Relaxed structures from a DFT study of SiMe3Cl adsorbed on bare wurtzite ZnO(10-10)

They can include metastable forms and reference structures, such as a clean host or a free molecule. Learned potentials proposed many of the starting structures, and made any amorphous part.

A slab (C3ClH9O64SiZn64), relaxed in r2SCAN+rVV10 with the first 64 atoms held:
142
Lattice="12.9027 0 0 0 10.3924 0 0 0 30" pbc="T T F"
O 1.611 1.972 5
O 4.837 1.972 5
O 8.062 1.972 5
O 11.288 1.972 5
O 1.611 7.168 5
O 4.837 7.168 5
O 8.062 7.168 5
O 11.288 7.168 5
Zn 1.607 0.163 5.344
Zn 4.833 0.163 5.344
Zn 8.059 0.163 5.344
Zn 11.284 0.163 5.344
Zn 1.607 5.359 5.344
Zn 4.833 5.359 5.344
Zn 8.059 5.359 5.344
Zn 11.284 5.359 5.344
Zn 3.224 2.578 5.815
Zn 6.45 2.578 5.815
Zn 9.675 2.578 5.815
Zn 12.901 2.578 5.815
Zn 3.224 7.774 5.815
Zn 6.45 7.774 5.815
Zn 9.675 7.774 5.815
Zn 12.901 7.774 5.815
O 3.22 4.541 5.964
O 6.446 4.541 5.964
O 9.671 4.541 5.964
O 12.897 4.541 5.964
O 3.22 9.737 5.964
O 6.446 9.737 5.964
O 9.671 9.737 5.964
O 12.897 9.737 5.964
O 0.003 1.941 7.765
O 3.228 1.941 7.765
O 6.454 1.941 7.765
O 9.68 1.941 7.765
O 0.003 7.137 7.765
O 3.228 7.137 7.765
O 6.454 7.137 7.765
O 9.68 7.137 7.765
Zn -0.001 5.179 7.878
Zn 3.225 5.179 7.878
Zn 6.45 5.179 7.878
Zn 9.676 5.179 7.878
Zn -0.001 10.376 7.878
Zn 3.225 10.376 7.878
Zn 6.45 10.376 7.878
Zn 9.676 10.376 7.878
Zn 1.616 2.556 8.675
Zn 4.841 2.556 8.675
Zn 8.067 2.556 8.675
Zn 11.293 2.556 8.675
Zn 1.616 7.752 8.675
Zn 4.841 7.752 8.675
Zn 8.067 7.752 8.675
Zn 11.293 7.752 8.675
O 1.612 4.53 8.758
O 4.838 4.53 8.758
O 8.064 4.53 8.758
O 11.289 4.53 8.758
O 1.612 9.726 8.758
O 4.838 9.726 8.758
O 8.064 9.726 8.758
O 11.289 9.726 8.758
O 1.612 1.93 10.555
O 4.829 1.936 10.564
O 8.068 1.935 10.562
O 11.303 1.94 10.565
Zn 1.616 5.15 10.641
Zn 4.841 5.151 10.641
Zn 8.063 5.154 10.641
Zn 11.287 5.151 10.638
O 1.617 7.128 10.558
O 4.844 7.127 10.556
O 8.065 7.13 10.559
O 11.286 7.128 10.556
Zn 1.619 10.353 10.638
Zn 4.835 10.355 10.644
Zn 8.063 10.354 10.641
Zn 11.289 10.362 10.635
Zn 6.447 2.58 11.436
Zn 9.687 2.584 11.44
Zn -0.001 7.772 11.426
Zn 3.232 7.777 11.432
Zn 6.452 7.78 11.437
Zn 9.677 7.779 11.435
Zn 0.019 2.583 11.472
Zn 3.208 2.577 11.466
O 3.231 4.537 11.543
O 12.9 4.542 11.538
O 12.901 9.732 11.541
O 6.454 4.538 11.556
O 9.675 4.543 11.555
O 3.225 9.735 11.562
O 6.452 9.738 11.558
O 9.68 9.738 11.555
O 3.24 7.125 13.34
O 12.892 7.133 13.337
O 6.452 1.947 13.353
O 9.68 1.949 13.352
O 0.019 1.955 13.37
O 3.206 1.95 13.365
O 6.453 7.143 13.353
O 9.679 7.15 13.353
Zn 0 5.157 13.479
Zn 3.222 5.152 13.489
Zn 6.449 5.177 13.502
Zn 9.682 5.181 13.498
Zn 0.011 10.385 13.459
Zn 3.215 10.384 13.514
Zn 6.451 10.377 13.506
Zn 9.679 10.379 13.492
Zn 1.618 7.925 13.933
Zn 4.827 2.755 13.964
Zn 8.065 2.775 13.954
Zn 11.296 2.753 14.008
Zn 4.836 7.966 13.959
Zn 8.063 7.967 13.961
Zn 11.296 7.971 13.952
Zn 1.611 2.717 14.189
O 1.607 4.582 14.299
O 4.84 4.564 14.321
O 8.068 4.58 14.324
O 11.29 4.579 14.323
O 1.599 9.732 14.311
O 4.835 9.771 14.326
O 8.07 9.774 14.328
O 11.303 9.78 14.326
H 11.501 1.145 15.707
H 11.741 2.854 16.339
H 0.592 9.458 16.396
C 11.638 1.791 16.587
Cl 1.943 1.992 16.552
H 10.737 1.683 17.198
C 0.402 9.737 17.436
Si 0.225 1.18 17.519
H 12.385 9.251 17.774
H 1.233 9.383 18.049
C 0.306 1.883 19.233
H 0.237 2.972 19.215
H 1.238 1.608 19.73
H 12.38 1.499 19.833

A slab (C3ClH9O64SiZn64), relaxed in r2SCAN+rVV10 with the first 64 atoms held:
142
Lattice="12.9027 0 0 0 10.3924 0 0 0 30" pbc="T T F"
O 1.611 1.972 5
O 4.837 1.972 5
O 8.062 1.972 5
O 11.288 1.972 5
O 1.611 7.168 5
O 4.837 7.168 5
O 8.062 7.168 5
O 11.288 7.168 5
Zn 1.607 0.163 5.344
Zn 4.833 0.163 5.344
Zn 8.059 0.163 5.344
Zn 11.284 0.163 5.344
Zn 1.607 5.359 5.344
Zn 4.833 5.359 5.344
Zn 8.059 5.359 5.344
Zn 11.284 5.359 5.344
Zn 3.224 2.578 5.815
Zn 6.45 2.578 5.815
Zn 9.675 2.578 5.815
Zn 12.901 2.578 5.815
Zn 3.224 7.774 5.815
Zn 6.45 7.774 5.815
Zn 9.675 7.774 5.815
Zn 12.901 7.774 5.815
O 3.22 4.541 5.964
O 6.446 4.541 5.964
O 9.671 4.541 5.964
O 12.897 4.541 5.964
O 3.22 9.737 5.964
O 6.446 9.737 5.964
O 9.671 9.737 5.964
O 12.897 9.737 5.964
O 0.003 1.941 7.765
O 3.228 1.941 7.765
O 6.454 1.941 7.765
O 9.68 1.941 7.765
O 0.003 7.137 7.765
O 3.228 7.137 7.765
O 6.454 7.137 7.765
O 9.68 7.137 7.765
Zn -0.001 5.179 7.878
Zn 3.225 5.179 7.878
Zn 6.45 5.179 7.878
Zn 9.676 5.179 7.878
Zn -0.001 10.376 7.878
Zn 3.225 10.376 7.878
Zn 6.45 10.376 7.878
Zn 9.676 10.376 7.878
Zn 1.616 2.556 8.675
Zn 4.841 2.556 8.675
Zn 8.067 2.556 8.675
Zn 11.293 2.556 8.675
Zn 1.616 7.752 8.675
Zn 4.841 7.752 8.675
Zn 8.067 7.752 8.675
Zn 11.293 7.752 8.675
O 1.612 4.53 8.758
O 4.838 4.53 8.758
O 8.064 4.53 8.758
O 11.289 4.53 8.758
O 1.612 9.726 8.758
O 4.838 9.726 8.758
O 8.064 9.726 8.758
O 11.289 9.726 8.758
O 1.614 1.926 10.551
O 4.83 1.937 10.563
O 8.066 1.935 10.562
O 11.3 1.937 10.563
Zn 1.614 5.155 10.635
Zn 4.843 5.152 10.639
Zn 8.065 5.153 10.643
Zn 11.286 5.152 10.639
O 1.614 7.13 10.559
O 4.842 7.127 10.558
O 8.066 7.128 10.56
O 11.289 7.127 10.558
Zn 1.613 10.348 10.643
Zn 4.836 10.356 10.641
Zn 8.065 10.352 10.641
Zn 11.293 10.356 10.641
Zn 6.447 2.58 11.437
Zn 9.684 2.58 11.437
Zn -0.001 7.777 11.435
Zn 3.229 7.777 11.435
Zn 6.453 7.779 11.437
Zn 9.678 7.78 11.438
Zn 0.021 2.576 11.46
Zn 3.207 2.576 11.462
O 0 4.538 11.537
O 3.227 4.537 11.538
O 6.453 4.539 11.558
O 9.677 4.538 11.558
O -0.001 9.733 11.555
O 3.227 9.734 11.556
O 6.451 9.738 11.553
O 9.679 9.738 11.554
O 3.23 7.124 13.345
O 12.9 7.124 13.344
O 6.45 1.948 13.354
O 9.68 1.948 13.355
O 0.018 1.955 13.356
O 3.209 1.955 13.359
O 6.451 7.141 13.353
O 9.68 7.141 13.353
Zn 0.016 5.152 13.468
Zn 3.213 5.152 13.47
Zn 6.447 5.177 13.504
Zn 9.684 5.177 13.504
Zn 0.004 10.387 13.5
Zn 3.223 10.386 13.502
Zn 6.449 10.376 13.5
Zn 9.68 10.376 13.501
Zn 1.614 7.946 13.945
Zn 4.827 2.759 13.961
Zn 8.065 2.772 13.959
Zn 11.304 2.758 13.962
Zn 4.832 7.963 13.957
Zn 8.065 7.964 13.961
Zn 11.299 7.963 13.957
Zn 1.613 2.694 14.204
O 1.614 4.567 14.322
O 4.83 4.57 14.322
O 8.065 4.578 14.325
O 11.301 4.57 14.321
O 1.613 9.749 14.31
O 4.836 9.768 14.321
O 8.065 9.771 14.32
O 11.294 9.768 14.321
H 3.211 4.691 16.349
H 12.898 4.714 16.337
Cl 1.586 1.747 16.453
C 0.044 4.408 17.384
C 3.157 4.381 17.394
H 4.035 3.772 17.617
H 12.056 3.817 17.605
Si 1.591 3.462 17.742
H 0.013 5.307 18.006
H 3.205 5.277 18.021
C 1.576 2.702 19.438
H 0.688 2.086 19.588
H 2.457 2.08 19.604
H 1.571 3.489 20.197

A slab (C3ClH9O64SiZn64), relaxed in r2SCAN+rVV10 with the first 64 atoms held:
142
Lattice="12.9027 0 0 0 10.3924 0 0 0 30" pbc="T T F"
O 1.611 1.972 5
O 4.837 1.972 5
O 8.062 1.972 5
O 11.288 1.972 5
O 1.611 7.168 5
O 4.837 7.168 5
O 8.062 7.168 5
O 11.288 7.168 5
Zn 1.607 0.163 5.344
Zn 4.833 0.163 5.344
Zn 8.059 0.163 5.344
Zn 11.284 0.163 5.344
Zn 1.607 5.359 5.344
Zn 4.833 5.359 5.344
Zn 8.059 5.359 5.344
Zn 11.284 5.359 5.344
Zn 3.224 2.578 5.815
Zn 6.45 2.578 5.815
Zn 9.675 2.578 5.815
Zn 12.901 2.578 5.815
Zn 3.224 7.774 5.815
Zn 6.45 7.774 5.815
Zn 9.675 7.774 5.815
Zn 12.901 7.774 5.815
O 3.22 4.541 5.964
O 6.446 4.541 5.964
O 9.671 4.541 5.964
O 12.897 4.541 5.964
O 3.22 9.737 5.964
O 6.446 9.737 5.964
O 9.671 9.737 5.964
O 12.897 9.737 5.964
O 0.003 1.941 7.765
O 3.228 1.941 7.765
O 6.454 1.941 7.765
O 9.68 1.941 7.765
O 0.003 7.137 7.765
O 3.228 7.137 7.765
O 6.454 7.137 7.765
O 9.68 7.137 7.765
Zn -0.001 5.179 7.878
Zn 3.225 5.179 7.878
Zn 6.45 5.179 7.878
Zn 9.676 5.179 7.878
Zn -0.001 10.376 7.878
Zn 3.225 10.376 7.878
Zn 6.45 10.376 7.878
Zn 9.676 10.376 7.878
Zn 1.616 2.556 8.675
Zn 4.841 2.556 8.675
Zn 8.067 2.556 8.675
Zn 11.293 2.556 8.675
Zn 1.616 7.752 8.675
Zn 4.841 7.752 8.675
Zn 8.067 7.752 8.675
Zn 11.293 7.752 8.675
O 1.612 4.53 8.758
O 4.838 4.53 8.758
O 8.064 4.53 8.758
O 11.289 4.53 8.758
O 1.612 9.726 8.758
O 4.838 9.726 8.758
O 8.064 9.726 8.758
O 11.289 9.726 8.758
O 1.614 1.926 10.551
O 4.828 1.938 10.565
O 8.065 1.934 10.561
O 11.298 1.936 10.561
Zn 1.614 5.155 10.636
Zn 4.843 5.153 10.638
Zn 8.065 5.153 10.643
Zn 11.284 5.152 10.639
O 1.614 7.13 10.559
O 4.842 7.128 10.558
O 8.065 7.128 10.56
O 11.287 7.127 10.558
Zn 1.612 10.348 10.643
Zn 4.835 10.357 10.641
Zn 8.064 10.352 10.641
Zn 11.292 10.356 10.641
Zn 6.446 2.581 11.435
Zn 9.683 2.579 11.438
Zn 3.229 7.78 11.434
Zn 6.452 7.78 11.437
Zn 9.678 7.779 11.439
Zn 12.901 7.776 11.435
Zn 0.018 2.577 11.456
Zn 3.205 2.576 11.466
O 3.228 4.537 11.537
O 12.901 4.538 11.536
O 6.453 4.54 11.558
O 9.676 4.538 11.559
O 3.227 9.736 11.557
O 6.45 9.738 11.553
O 9.677 9.737 11.554
O 12.901 9.732 11.554
O 0.013 1.953 13.349
O 3.231 7.128 13.344
O 12.899 7.123 13.345
O 6.45 1.949 13.353
O 9.678 1.947 13.355
O 3.203 1.957 13.367
O 6.449 7.143 13.353
O 9.679 7.14 13.353
Zn 0.009 5.149 13.469
Zn 3.217 5.156 13.467
Zn 6.447 5.178 13.504
Zn 9.684 5.175 13.507
Zn 0.001 10.386 13.498
Zn 3.219 10.387 13.505
Zn 6.449 10.377 13.5
Zn 9.679 10.375 13.501
Zn 1.612 7.946 13.944
Zn 4.826 2.758 13.959
Zn 8.065 2.772 13.959
Zn 11.303 2.756 13.964
Zn 4.832 7.968 13.956
Zn 8.065 7.963 13.961
Zn 11.298 7.961 13.959
Zn 1.603 2.697 14.201
O 1.617 4.569 14.309
O 4.831 4.57 14.323
O 8.064 4.578 14.326
O 11.299 4.567 14.326
O 1.609 9.749 14.31
O 4.835 9.773 14.322
O 8.063 9.77 14.32
O 11.292 9.767 14.321
H 0.458 5.046 16.301
H 3.544 4.421 16.395
Cl 1.413 1.798 16.466
C 0.348 4.719 17.337
C 3.395 4.111 17.433
H 12.253 4.295 17.461
H 4.133 3.342 17.669
Si 1.677 3.502 17.746
H 0.433 5.589 17.995
H 3.602 4.975 18.072
C 1.483 2.774 19.444
H 2.221 1.991 19.63
H 0.489 2.346 19.581
H 1.621 3.553 20.199

A slab (C3ClH9O64SiZn64), relaxed in r2SCAN+rVV10 with the first 64 atoms held:
142
Lattice="12.9027 0 0 0 10.3924 0 0 0 30" pbc="T T F"
O 1.611 1.972 5
O 4.837 1.972 5
O 8.062 1.972 5
O 11.288 1.972 5
O 1.611 7.168 5
O 4.837 7.168 5
O 8.062 7.168 5
O 11.288 7.168 5
Zn 1.607 0.163 5.344
Zn 4.833 0.163 5.344
Zn 8.059 0.163 5.344
Zn 11.284 0.163 5.344
Zn 1.607 5.359 5.344
Zn 4.833 5.359 5.344
Zn 8.059 5.359 5.344
Zn 11.284 5.359 5.344
Zn 3.224 2.578 5.815
Zn 6.45 2.578 5.815
Zn 9.675 2.578 5.815
Zn 12.901 2.578 5.815
Zn 3.224 7.774 5.815
Zn 6.45 7.774 5.815
Zn 9.675 7.774 5.815
Zn 12.901 7.774 5.815
O 3.22 4.541 5.964
O 6.446 4.541 5.964
O 9.671 4.541 5.964
O 12.897 4.541 5.964
O 3.22 9.737 5.964
O 6.446 9.737 5.964
O 9.671 9.737 5.964
O 12.897 9.737 5.964
O 0.003 1.941 7.765
O 3.228 1.941 7.765
O 6.454 1.941 7.765
O 9.68 1.941 7.765
O 0.003 7.137 7.765
O 3.228 7.137 7.765
O 6.454 7.137 7.765
O 9.68 7.137 7.765
Zn -0.001 5.179 7.878
Zn 3.225 5.179 7.878
Zn 6.45 5.179 7.878
Zn 9.676 5.179 7.878
Zn -0.001 10.376 7.878
Zn 3.225 10.376 7.878
Zn 6.45 10.376 7.878
Zn 9.676 10.376 7.878
Zn 1.616 2.556 8.675
Zn 4.841 2.556 8.675
Zn 8.067 2.556 8.675
Zn 11.293 2.556 8.675
Zn 1.616 7.752 8.675
Zn 4.841 7.752 8.675
Zn 8.067 7.752 8.675
Zn 11.293 7.752 8.675
O 1.612 4.53 8.758
O 4.838 4.53 8.758
O 8.064 4.53 8.758
O 11.289 4.53 8.758
O 1.612 9.726 8.758
O 4.838 9.726 8.758
O 8.064 9.726 8.758
O 11.289 9.726 8.758
O 1.621 1.935 10.561
O 4.833 1.935 10.56
O 8.061 1.935 10.562
O 11.296 1.935 10.562
Zn 1.611 5.152 10.64
Zn 4.841 5.152 10.64
Zn 8.067 5.152 10.641
Zn 11.289 5.152 10.641
O 1.612 7.128 10.558
O 4.842 7.128 10.558
O 8.068 7.128 10.559
O 11.289 7.128 10.559
Zn 1.611 10.357 10.636
Zn 4.841 10.357 10.636
Zn 8.065 10.354 10.641
Zn 11.29 10.354 10.641
Zn 0.012 2.583 11.449
Zn 6.442 2.583 11.449
Zn 9.678 2.579 11.438
Zn -0.001 7.775 11.437
Zn 3.227 7.77 11.434
Zn 6.455 7.775 11.437
Zn 9.678 7.779 11.44
Zn 3.227 2.585 11.468
O 3.226 4.544 11.544
O 6.454 4.541 11.55
O 12.901 4.541 11.55
O 3.226 9.73 11.541
O 9.678 4.537 11.554
O 0.002 9.734 11.552
O 6.45 9.734 11.552
O 9.678 9.737 11.557
O 3.227 7.137 13.348
O 0.006 1.945 13.354
O 6.447 1.945 13.354
O 9.678 1.944 13.354
O 3.227 1.954 13.367
O -0.001 7.141 13.351
O 6.454 7.141 13.351
O 9.678 7.141 13.354
Zn 0.006 5.17 13.495
Zn 3.227 5.162 13.487
Zn 6.447 5.17 13.495
Zn 9.678 5.175 13.502
Zn 0.001 10.375 13.489
Zn 3.227 10.382 13.458
Zn 6.452 10.375 13.49
Zn 9.678 10.374 13.506
Zn 8.061 2.764 13.965
Zn 11.295 2.764 13.965
Zn 1.614 7.953 13.961
Zn 4.839 7.953 13.961
Zn 8.066 7.96 13.97
Zn 11.291 7.96 13.97
Zn 1.609 2.737 14.073
Zn 4.844 2.737 14.073
O 1.616 4.577 14.315
O 4.837 4.577 14.316
O 8.063 4.572 14.317
O 11.293 4.572 14.317
O 1.624 9.765 14.316
O 4.829 9.765 14.316
O 8.06 9.769 14.323
O 11.296 9.769 14.323
H 1.627 1.159 15.699
H 4.828 1.155 15.698
H 1.783 2.877 16.361
H 4.674 2.874 16.359
C 1.707 1.805 16.59
C 4.75 1.803 16.588
H 3.236 9.336 16.718
H 0.789 1.658 17.162
H 5.669 1.655 17.158
Si 3.229 1.234 17.51
C 3.227 9.787 17.716
H 2.338 9.442 18.246
H 4.108 9.443 18.26
Cl 3.23 2.152 19.366

A slab (C3ClH9O64SiZn64), relaxed in r2SCAN+rVV10 with the first 64 atoms held:
142
Lattice="12.9027 0 0 0 10.3924 0 0 0 30" pbc="T T F"
O 1.611 1.972 5
O 4.837 1.972 5
O 8.062 1.972 5
O 11.288 1.972 5
O 1.611 7.168 5
O 4.837 7.168 5
O 8.062 7.168 5
O 11.288 7.168 5
Zn 1.607 0.163 5.344
Zn 4.833 0.163 5.344
Zn 8.059 0.163 5.344
Zn 11.284 0.163 5.344
Zn 1.607 5.359 5.344
Zn 4.833 5.359 5.344
Zn 8.059 5.359 5.344
Zn 11.284 5.359 5.344
Zn 3.224 2.578 5.815
Zn 6.45 2.578 5.815
Zn 9.675 2.578 5.815
Zn 12.901 2.578 5.815
Zn 3.224 7.774 5.815
Zn 6.45 7.774 5.815
Zn 9.675 7.774 5.815
Zn 12.901 7.774 5.815
O 3.22 4.541 5.964
O 6.446 4.541 5.964
O 9.671 4.541 5.964
O 12.897 4.541 5.964
O 3.22 9.737 5.964
O 6.446 9.737 5.964
O 9.671 9.737 5.964
O 12.897 9.737 5.964
O 0.003 1.941 7.765
O 3.228 1.941 7.765
O 6.454 1.941 7.765
O 9.68 1.941 7.765
O 0.003 7.137 7.765
O 3.228 7.137 7.765
O 6.454 7.137 7.765
O 9.68 7.137 7.765
Zn -0.001 5.179 7.878
Zn 3.225 5.179 7.878
Zn 6.45 5.179 7.878
Zn 9.676 5.179 7.878
Zn -0.001 10.376 7.878
Zn 3.225 10.376 7.878
Zn 6.45 10.376 7.878
Zn 9.676 10.376 7.878
Zn 1.616 2.556 8.675
Zn 4.841 2.556 8.675
Zn 8.067 2.556 8.675
Zn 11.293 2.556 8.675
Zn 1.616 7.752 8.675
Zn 4.841 7.752 8.675
Zn 8.067 7.752 8.675
Zn 11.293 7.752 8.675
O 1.612 4.53 8.758
O 4.838 4.53 8.758
O 8.064 4.53 8.758
O 11.289 4.53 8.758
O 1.612 9.726 8.758
O 4.838 9.726 8.758
O 8.064 9.726 8.758
O 11.289 9.726 8.758
O 1.627 1.931 10.536
O 11.276 1.927 10.539
O 8.085 1.946 10.586
O 4.815 1.961 10.594
Zn 4.839 5.145 10.637
Zn 8.069 5.139 10.65
Zn 11.281 5.145 10.642
Zn 1.628 5.178 10.611
O 1.624 7.141 10.552
O 4.841 7.12 10.555
O 8.065 7.118 10.56
O 11.288 7.118 10.56
Zn 1.596 10.358 10.638
Zn 4.846 10.377 10.633
Zn 8.072 10.362 10.641
Zn 11.289 10.35 10.644
Zn 12.9 2.601 11.389
Zn 0 7.758 11.438
Zn 3.236 7.822 11.405
Zn 6.454 7.775 11.439
Zn 9.676 7.77 11.446
Zn 3.178 2.547 11.52
Zn 6.458 2.58 11.452
Zn 9.718 2.556 11.525
O 0.033 4.568 11.539
O 6.451 9.736 11.542
O 12.9 9.706 11.534
O 3.229 9.775 11.55
O 3.208 4.52 11.554
O 6.443 4.541 11.563
O 9.681 4.52 11.552
O 9.675 9.729 11.555
O 0.014 1.972 13.196
O 3.215 7.122 13.284
O 6.447 1.947 13.378
O 9.744 1.942 13.444
Zn 12.862 5.113 13.439
Zn 3.277 5.171 13.4
O 0.039 7.074 13.355
O 6.434 7.135 13.358
O 9.686 7.091 13.35
Zn 3.217 0.031 13.491
Zn 12.883 0.028 13.463
O 3.127 2.025 13.481
Zn 9.704 5.109 13.51
Zn 6.453 5.166 13.51
Zn 6.459 10.364 13.491
Zn 9.687 10.364 13.513
Zn 11.312 7.907 13.946
Zn 1.618 7.985 13.929
Zn 4.812 7.97 13.946
Zn 4.828 2.737 14.001
Zn 8.097 2.73 13.99
Zn 8.078 7.926 13.955
Zn 11.396 2.603 14.308
O 8.061 4.55 14.316
O 11.314 4.497 14.295
O 4.82 4.564 14.332
O 8.064 9.738 14.301
O 11.307 9.712 14.274
O 1.602 9.787 14.272
O 4.824 9.781 14.29
Zn 1.462 2.512 14.369
O 1.661 4.595 14.528
H 3.902 6.478 15.88
H 2.5 7.594 15.985
Cl 12.867 2.026 16.115
Si 1.834 5.098 16.143
C 2.911 6.632 16.319
H 12.72 6.479 16.41
H 3.824 3.787 16.666
H 12.317 4.779 16.656
C 0.172 5.538 16.845
H 2.388 2.789 17.019
C 2.803 3.796 17.061
H 3.059 6.758 17.398
H 0.258 5.697 17.923
H 2.867 4.068 18.119
